Relaxed structures from a DFT study of N on O's site in amorphous In-Ga oxide (In:Ga = 3:1)

They can include metastable forms and reference structures, such as a clean host or a free molecule. Learned potentials proposed many of the starting structures, and made any amorphous part.

A periodic cell (Ga18In54NO107, charge -1), relaxed in HSE06:
180
Lattice="13.272 0 0 0 13.272 0 0 0 13.272" pbc="T T T"
O 7.958 12.767 0.019
O 8.682 7.367 0.07
O 5.837 2.418 0.218
O 8.548 4.793 0.248
O 5.181 12.912 0.244
O 3.675 5.169 0.327
O 9.174 9.873 0.318
O 3.25 2.285 0.424
O 11.451 2.718 0.485
O 1.052 6.944 0.484
In 12.209 0.49 0.836
O 5.89 7.205 0.827
O 3.506 10.518 0.765
Ga 12.736 10.648 0.953
In 9.548 11.768 1.021
Ga 7.433 6.117 1.14
In 12.738 4.196 1.184
In 6.873 0.788 1.251
O 11.335 5.803 1.313
O 6.278 10.34 1.26
In 9.673 2.658 1.504
In 4.689 3.777 1.547
In 12.588 7.559 1.476
O 1.5 3.991 1.583
Ga 9.154 8.58 1.656
O 6.503 4.675 2.021
In 2.293 6.019 2.05
In 4.949 8.862 1.995
O 11.405 11.363 1.999
In 4.207 12.066 1.982
In 2.055 1.888 2.057
O 0.128 9.461 2.203
O 10.882 8.399 2.328
O 0.306 0.785 2.423
O 3.099 7.989 2.447
O 10.712 1.003 2.456
O 8.034 1.861 2.639
O 8.525 6.837 2.569
Ga 10.127 5.855 2.709
O 8.446 12.227 2.723
O 5.755 0.039 2.891
O 9.397 4.192 2.904
O 2.918 0.102 3.073
O 3.736 2.768 3.092
O 12.259 3.704 3.112
O 0.489 6.661 3.15
O 8.223 9.312 3.14
O 3.796 5.348 3.348
In 6.937 10.986 3.335
O 4.858 10.675 3.493
In 7.508 3.685 3.577
O 5.871 7.889 3.722
In 1.578 8.733 3.741
In 11.64 10.089 3.678
In 12.158 1.807 3.836
O 2.064 10.797 3.949
In 9.147 0.372 4.027
In 1.088 12.696 4.063
In 4.731 1.285 4.232
Ga 7.668 7.878 4.221
In 12.89 5.112 4.445
O 10.838 6.118 4.421
Ga 3.468 3.971 4.688
O 5.99 3.049 4.785
In 4.461 6.848 4.819
O 12.554 11.788 4.764
O 1.535 4.286 4.915
O 0.457 1.152 5.023
O 13.142 9.121 5.068
O 10.775 1.054 5.171
O 7.895 6.182 5.216
O 10.438 9.297 5.158
In 3.669 11.334 5.165
O 2.629 7.8 5.431
O 7.838 1.029 5.489
O 9.757 11.943 5.454
O 3.291 2.26 5.613
Ga 9.555 5.393 5.607
O 7.112 11.1 5.592
O 9.064 3.653 5.65
O 4.696 13.084 5.755
O 12.223 3.535 5.941
O 7.961 8.726 5.924
In 11.564 7.795 5.967
Ga 9.065 10.299 6.017
N 3.914 5.199 6.12
Ga 11.359 12.629 6.103
O 13.088 6.337 6.21
Ga 0.285 10.556 6.231
In 1.065 2.632 6.255
O 1.655 11.897 6.263
In 1.919 5.844 6.471
In 6.722 12.95 6.486
In 7.278 2.855 6.568
O 5.542 7.513 6.617
O 4.277 10.088 6.609
In 10.465 2.354 6.832
Ga 7.016 6.454 6.886
In 6.249 9.488 6.883
O 10.389 6.162 7.059
O 12.188 11.284 7.277
In 3.934 1.383 7.448
O 6.582 4.694 7.414
In 2.998 8.735 7.425
O 11.494 0.61 7.536
O 6.004 1.528 7.608
In 12.276 4.919 7.662
O 1.111 9.64 7.712
O 1.029 4.2 7.758
Ga 4.721 4.701 7.756
O 1.765 1.419 7.898
O 9.34 10.424 7.923
O 11.409 8.542 7.963
O 8.682 2.292 8.133
O 1.93 7.021 8.183
In 1.608 12.615 8.18
O 7.814 7.082 8.406
O 3.861 3.234 8.459
O 11.061 3.517 8.469
Ga 11.162 10.373 8.538
O 7.069 12.552 8.486
O 3.632 12.785 8.524
In 0.156 8.113 8.847
In 9.878 7.13 8.925
O 6.042 10.147 8.855
In 1.948 3.153 9.35
O 4.863 5.813 9.255
O 12.214 6.34 9.251
In 7.18 1.354 9.442
O 3.766 8.567 9.384
In 11.733 0.406 9.527
In 5.251 12.049 9.532
In 8.627 11.571 9.573
O 10.794 11.768 9.785
In 9.586 3.536 9.866
In 3.052 6.634 9.98
O 0.443 12.536 9.954
O 0.071 1.974 10.127
In 6.818 6.071 10.05
O 12.39 9.598 10.084
Ga 5.292 9.126 10.2
O 8.952 5.728 10.377
O 8.464 0.126 10.546
O 7.616 3.174 10.473
O 5.577 0.555 10.626
O 1.97 4.897 10.635
O 9.835 8.542 10.592
O 1.029 7.493 10.736
O 10.605 1.62 10.835
O 6.47 7.98 11.018
O 2.77 2.275 11.124
In 13.08 5.787 11.08
O 7.653 10.659 11.193
O 11.053 4.409 11.253
O 4.857 10.723 11.29
In 0.054 10.987 11.342
In 1.332 0.723 11.362
Ga 11.452 8.669 11.447
In 12.166 2.723 11.746
O 1.904 10.115 11.698
O 6.118 5.273 11.923
O 3.719 7.419 11.907
In 8.21 8.823 11.912
O 2.93 12.846 11.897
Ga 9.322 0.653 12.039
In 4.38 1.161 12.22
O 11.681 7.008 12.162
Ga 3.302 11.125 12.334
In 9.939 5.828 12.351
In 7.25 3.539 12.452
O 0.199 4.331 12.481
In 1.902 8.243 12.474
In 2.254 3.84 12.575
In 6.472 11.406 12.74
Ga 4.923 6.373 12.78
O 12.385 9.546 12.774
O 0.316 1.539 12.911
O 10.632 12.999 12.976
O 8.628 2.028 13.073
O 0.089 12.025 13.198
